Relaxed surfaces of InGa3As4 (P-43m)

Miller indices refer to the conventional cell with roughly a = 5.9 Å. A slab's termination, or an adsorbate's site, needn't be the most stable one. Unless it was free, the lattice is the bulk crystal's, which may come from another functional.

A (100) slab (8 As, 6 Ga and 2 In atoms), relaxed in r2SCAN+rVV10:
16
Lattice="5.7568 0 0 0 5.7568 0 0 0 25.8537" pbc="T T F"
Ga 0 2.878 8.344
As 4.033 1.372 8.43
As 1.724 4.385 8.43
In 0 0 9.974
Ga 2.878 2.878 10.079
As 1.482 1.481 11.544
As 4.274 4.276 11.544
Ga 2.878 0 12.927
Ga 0 2.878 12.927
As 4.274 1.481 14.31
As 1.482 4.276 14.31
Ga 2.878 2.878 15.775
In 0 0 15.879
As 1.724 1.372 17.423
As 4.033 4.385 17.423
Ga 0 2.878 17.51

A (100) slab with As4Ga2In2 beyond the crystal's formula (20 As, 14 Ga and 6 In atoms), relaxed in r2SCAN+rVV10:
40
Lattice="5.7568 0 0 0 11.5137 0 0 0 28.8428" pbc="T T F"
As 2.087 0.973 7.175
As 3.67 10.541 7.175
In 0 5.757 7.88
In 0 0 8.527
Ga 2.588 2.375 9.081
Ga 3.168 9.139 9.081
As 1.383 4.313 9.965
As 4.374 7.201 9.965
As 4.424 1.439 10.3
As 1.333 10.075 10.3
Ga 2.878 5.757 11.375
Ga 2.878 0 11.632
Ga 0.046 2.977 11.582
Ga 5.71 8.537 11.582
As 4.237 4.325 12.888
As 1.519 7.189 12.888
As 1.505 1.549 12.965
As 4.252 9.964 12.965
In 0 0 14.421
Ga 2.878 2.944 14.421
In 0 5.757 14.421
Ga 2.878 8.57 14.421
As 4.252 1.549 15.878
As 1.505 9.964 15.878
As 1.519 4.325 15.954
As 4.237 7.189 15.954
Ga 2.878 0 17.211
Ga 5.71 2.977 17.261
Ga 0.046 8.537 17.261
Ga 2.878 5.757 17.468
As 1.333 1.439 18.543
As 4.424 10.075 18.543
As 4.374 4.313 18.877
As 1.383 7.201 18.877
Ga 3.168 2.375 19.761
Ga 2.588 9.139 19.761
In 0 0 20.316
In 0 5.757 20.963
As 3.67 0.973 21.667
As 2.087 10.541 21.667

A (100) slab with As6GaIn3 beyond the crystal's formula (18 As, 10 Ga and 6 In atoms, net moment 1.4 μB), relaxed in r2SCAN+rVV10:
34
Lattice="8.1414 0 0 0 8.1414 0 0 0 28.8428" pbc="T T F"
As 4.002 7.732 8.826
In 8.13 6.308 8.921
In 4.02 5.095 9.356
As 6.321 4.181 9.987
As 1.75 4.178 10.096
As 6.1 8.03 10.098
As 1.97 8.021 10.205
Ga 6.084 2.079 11.346
Ga 2.007 2.077 11.446
Ga 6.104 6.069 11.625
Ga 1.994 6.058 11.728
As 4.087 1.921 12.811
As 8.074 2.101 12.82
As 4.09 6.163 13.024
As 8.076 6.004 13.06
Ga 4.097 0.027 14.421
In 8.047 0.052 14.434
In 4.123 3.976 14.409
Ga 8.056 3.985 14.421
As 2.092 0.02 15.818
As 1.933 4.006 15.783
As 5.991 0.016 16.032
As 6.172 4.003 16.023
Ga 1.987 6.064 17.115
Ga 1.998 2.033 17.218
Ga 6.148 6.077 17.396
Ga 6.149 2.014 17.497
As 3.95 6.041 18.638
As 3.959 2.029 18.745
As 0.108 5.82 18.746
As 0.11 2.251 18.856
In 1.025 8.09 19.487
In 2.237 4.06 19.922
As 3.662 8.073 20.016

A (100) slab with As4Ga2 beyond the crystal's formula (20 As, 14 Ga and 4 In atoms), relaxed in r2SCAN+rVV10:
38
Lattice="5.7568 0 0 0 11.5137 0 0 0 28.6214" pbc="T T F"
As 0.9 4.897 7.188
As 4.857 6.616 7.188
Ga 2.878 5.757 8.508
Ga 0.313 3.392 8.977
Ga 5.444 8.122 8.977
As 1.6 1.508 9.751
As 4.157 10.006 9.751
As 4.083 4.24 10.064
As 1.674 7.273 10.064
In 0 0 11.191
In 0 5.757 11.445
Ga 2.781 2.752 11.49
Ga 2.976 8.762 11.49
As 4.293 1.425 12.892
As 1.464 10.088 12.892
As 1.478 4.239 12.963
As 4.279 7.275 12.963
Ga 2.878 0 14.311
Ga 0 2.82 14.311
Ga 2.878 5.757 14.311
Ga 0 8.693 14.311
As 1.464 1.425 15.729
As 4.279 4.239 15.659
As 1.478 7.275 15.659
As 4.293 10.088 15.729
Ga 2.976 2.752 17.131
Ga 2.781 8.762 17.131
In 0 5.757 17.176
In 0 0 17.43
As 1.674 4.24 18.557
As 4.083 7.273 18.557
As 4.157 1.508 18.87
As 1.6 10.006 18.87
Ga 5.444 3.392 19.644
Ga 0.313 8.122 19.644
Ga 2.878 5.757 20.113
As 4.857 4.897 21.433
As 0.9 6.616 21.433

A (100) slab with As4Ga4 beyond the crystal's formula (8 As, 7 Ga and 1 In atoms), relaxed in r2SCAN+rVV10:
16
Lattice="5.7568 0 0 0 5.7568 0 0 0 25.8537" pbc="T T F"
Ga 2.878 2.878 8.426
As 1.251 1.251 8.522
As 4.506 4.506 8.522
Ga 2.878 0 10.022
Ga 0 2.878 10.022
As 4.256 1.501 11.433
As 1.501 4.256 11.433
In 0 0 12.927
Ga 2.878 2.878 12.927
As 1.501 1.501 14.42
As 4.256 4.256 14.42
Ga 2.878 0 15.832
Ga 0 2.878 15.832
As 4.506 1.251 17.331
As 1.251 4.506 17.331
Ga 2.878 2.878 17.428

A (100) slab with As4GaIn beyond the crystal's formula (16 As, 10 Ga and 4 In atoms, net moment 1.9 μB), relaxed in r2SCAN+rVV10:
30
Lattice="8.1414 0 0 0 8.1414 0 0 0 25.8537" pbc="T T F"
Ga 2.035 2.035 8.191
As 4.308 1.827 8.364
As 7.905 2.244 8.364
As 0.849 6.028 8.731
As 3.222 6.184 8.731
In 0.024 0.108 9.959
In 4.047 3.963 9.959
Ga 3.88 0.063 10.086
Ga 0.19 4.008 10.086
As 5.983 0.02 11.405
As 6.229 4.051 11.405
As 2.021 0.09 11.678
As 2.05 3.981 11.678
Ga 6.106 6.106 12.727
Ga 6.106 2.035 12.927
Ga 2.035 6.106 12.927
Ga 2.035 2.035 13.127
As 4.161 6.092 14.175
As 8.051 6.121 14.175
As 4.09 1.912 14.449
As 8.122 2.159 14.449
Ga 8.079 4.261 15.768
Ga 4.133 7.951 15.768
In 4.178 4.095 15.894
In 8.034 8.117 15.894
As 1.957 4.92 17.123
As 2.113 7.293 17.123
As 5.897 0.237 17.49
As 6.315 3.834 17.49
Ga 6.106 6.106 17.663

A (100) slab with As2Ga2In2 beyond the crystal's formula (6 As, 5 Ga and 3 In atoms), relaxed in r2SCAN+rVV10:
14
Lattice="5.7568 0 0 0 5.7568 0 0 0 25.8537" pbc="T T F"
As 1.363 1.214 8.367
In 5.261 5.128 8.937
Ga 2.837 0.128 9.976
Ga 0.287 2.713 9.963
As 4.369 1.542 11.368
As 1.67 4.233 11.424
In 0.099 0 12.927
Ga 3.045 2.878 12.927
As 1.67 1.524 14.43
As 4.369 4.215 14.486
Ga 0.287 3.044 15.89
Ga 2.837 5.629 15.878
In 5.261 0.629 16.916
As 1.363 4.542 17.487

A (100) slab with As4Ga2In2 beyond the crystal's formula (8 As, 5 Ga and 3 In atoms), relaxed in r2SCAN+rVV10:
16
Lattice="5.7568 0 0 0 5.7568 0 0 0 25.8537" pbc="T T F"
In 0 0 8.175
As 1.722 1.722 8.554
As 4.035 4.035 8.554
Ga 2.878 0 10.025
Ga 0 2.878 10.025
As 4.261 1.495 11.436
As 1.495 4.261 11.436
In 0 0 12.927
Ga 2.878 2.878 12.927
As 1.495 1.495 14.418
As 4.261 4.261 14.418
Ga 2.878 0 15.828
Ga 0 2.878 15.828
As 4.035 1.722 17.3
As 1.722 4.035 17.3
In 0 0 17.678

A (100) slab with As2Ga4In2 beyond the crystal's formula (18 As, 16 Ga and 6 In atoms), relaxed in r2SCAN+rVV10:
40
Lattice="5.7568 0 0 0 11.5137 0 0 0 31.6105" pbc="T T F"
As 1.196 10.384 8.467
In 5.194 0.849 8.966
Ga 0.379 3.148 9.909
Ga 2.856 11.494 9.932
Ga 0.303 9.071 10.24
Ga 2.144 4.906 10.434
As 1.538 7.197 11.293
As 4.277 4.118 11.39
As 4.143 9.925 11.45
As 1.571 1.478 11.455
In 5.684 5.772 12.847
In 5.743 11.484 12.871
Ga 2.94 2.769 12.996
Ga 2.879 8.483 12.968
As 1.471 4.226 14.356
As 1.477 9.944 14.374
As 4.292 1.404 14.483
As 4.262 7.168 14.479
Ga 0 2.859 15.805
Ga 2.878 5.63 15.805
Ga 0 8.606 15.805
Ga 2.878 11.396 15.805
As 1.465 1.404 17.128
As 1.494 7.168 17.132
As 4.28 9.944 17.237
As 4.285 4.226 17.255
Ga 2.817 2.769 18.614
Ga 2.878 8.483 18.643
In 0.014 11.484 18.739
In 0.072 5.772 18.764
As 4.186 1.478 20.156
As 1.48 4.118 20.221
As 1.614 9.925 20.161
As 4.219 7.197 20.318
Ga 3.613 4.906 21.177
Ga 5.454 9.071 21.371
Ga 5.378 3.148 21.701
Ga 2.901 11.494 21.679
In 0.563 0.849 22.645
As 4.561 10.384 23.144

A (100) slab with O added as an adsorbate (8 As, 6 Ga, 2 In and 1 O atoms), relaxed in RPBE with the first 11 atoms held:
17
Lattice="5.9207 0 0 0 5.9207 0 0 0 26.1813" pbc="T T F"
Ga 2.96 0 7.137
As 4.502 1.756 7.234
As 1.419 4.165 7.234
In 0 0 8.817
Ga 2.96 2.96 8.914
As 1.519 1.529 10.417
As 4.402 4.392 10.417
Ga 2.96 0 11.831
Ga 0 2.96 11.851
As 4.392 1.519 13.264
As 1.529 4.402 13.264
Ga 2.979 2.95 14.664
In 5.589 5.655 14.917
O 0.373 0.878 16.478
Ga 0.431 2.667 16.809
As 2.868 2.227 16.934
As 4.438 4.223 16.992

A (100) slab with O added as an adsorbate (8 As, 6 Ga, 2 In and 1 O atoms), relaxed in RPBE with the first 11 atoms held:
17
Lattice="5.9207 0 0 0 5.9207 0 0 0 26.1813" pbc="T T F"
Ga 2.96 0 7.137
As 4.502 1.756 7.234
As 1.419 4.165 7.234
In 0 0 8.817
Ga 2.96 2.96 8.914
As 1.519 1.529 10.417
As 4.402 4.392 10.417
Ga 2.96 0 11.831
Ga 0 2.96 11.851
As 4.392 1.519 13.264
As 1.529 4.402 13.264
Ga 3.099 3.103 14.756
In 5.904 5.895 14.849
O 2.631 2.058 16.307
As 4.102 4.695 16.437
Ga 5.423 2.777 16.834
As 1.28 1.056 16.97

A (100) slab with O added as an adsorbate (8 As, 6 Ga, 2 In and 1 O atoms), relaxed in RPBE with the first 11 atoms held:
17
Lattice="5.9207 0 0 0 5.9207 0 0 0 26.1813" pbc="T T F"
Ga 2.96 0 7.137
As 4.502 1.756 7.234
As 1.419 4.165 7.234
In 0 0 8.817
Ga 2.96 2.96 8.914
As 1.519 1.529 10.417
As 4.402 4.392 10.417
Ga 2.96 0 11.831
Ga 0 2.96 11.851
As 4.392 1.519 13.264
As 1.529 4.402 13.264
O 5.444 1.125 14.693
Ga 2.927 2.886 14.774
In 0.558 5.329 15.533
Ga 5.849 2.312 16.279
As 4.311 4.071 16.59
As 2.066 1.322 16.716

A (100) slab with O added as an adsorbate (8 As, 6 Ga, 2 In and 1 O atoms), relaxed in RPBE with the first 11 atoms held:
17
Lattice="5.9207 0 0 0 5.9207 0 0 0 26.1813" pbc="T T F"
Ga 2.96 0 7.137
As 4.502 1.756 7.234
As 1.419 4.165 7.234
In 0 0 8.817
Ga 2.96 2.96 8.914
As 1.519 1.529 10.417
As 4.402 4.392 10.417
Ga 2.96 0 11.831
Ga 0 2.96 11.851
As 4.392 1.519 13.264
As 1.529 4.402 13.264
Ga 3.03 3.067 14.729
In 5.814 5.774 14.895
As 1.662 1.521 16.223
As 3.974 4.604 16.525
Ga 5.6 2.907 16.83
O 2.736 1.025 17.447

A (100) slab (8 As, 6 Ga and 2 In atoms), relaxed in RPBE with the first 11 atoms held:
16
Lattice="5.9207 0 0 0 5.9207 0 0 0 26.1813" pbc="T T F"
Ga 2.96 0 7.137
As 4.502 1.756 7.234
As 1.419 4.165 7.234
In 0 0 8.817
Ga 2.96 2.96 8.914
As 1.519 1.529 10.417
As 4.402 4.392 10.417
Ga 2.96 0 11.831
Ga 0 2.96 11.851
As 4.392 1.519 13.264
As 1.529 4.402 13.264
Ga 3.02 2.984 14.632
In 5.836 5.869 15.045
Ga 0.234 2.326 16.524
As 4.301 3.944 16.746
As 2.617 1.892 16.79

A (100) slab with CO added as an adsorbate (8 As, 1 C, 6 Ga, 2 In and 1 O atoms), relaxed in RPBE with the first 11 atoms held:
18
Lattice="5.9207 0 0 0 5.9207 0 0 0 26.1813" pbc="T T F"
Ga 2.96 0 7.137
As 4.502 1.756 7.234
As 1.419 4.165 7.234
In 0 0 8.817
Ga 2.96 2.96 8.914
As 1.519 1.529 10.417
As 4.402 4.392 10.417
Ga 2.96 0 11.831
Ga 0 2.96 11.851
As 4.392 1.519 13.264
As 1.529 4.402 13.264
Ga 2.961 2.961 14.763
In 0.001 0.001 14.861
As 1.755 1.421 16.443
As 4.167 4.499 16.442
Ga 0.004 2.963 16.542
C 1.668 4.145 20.359
O 2.479 4.233 21.155
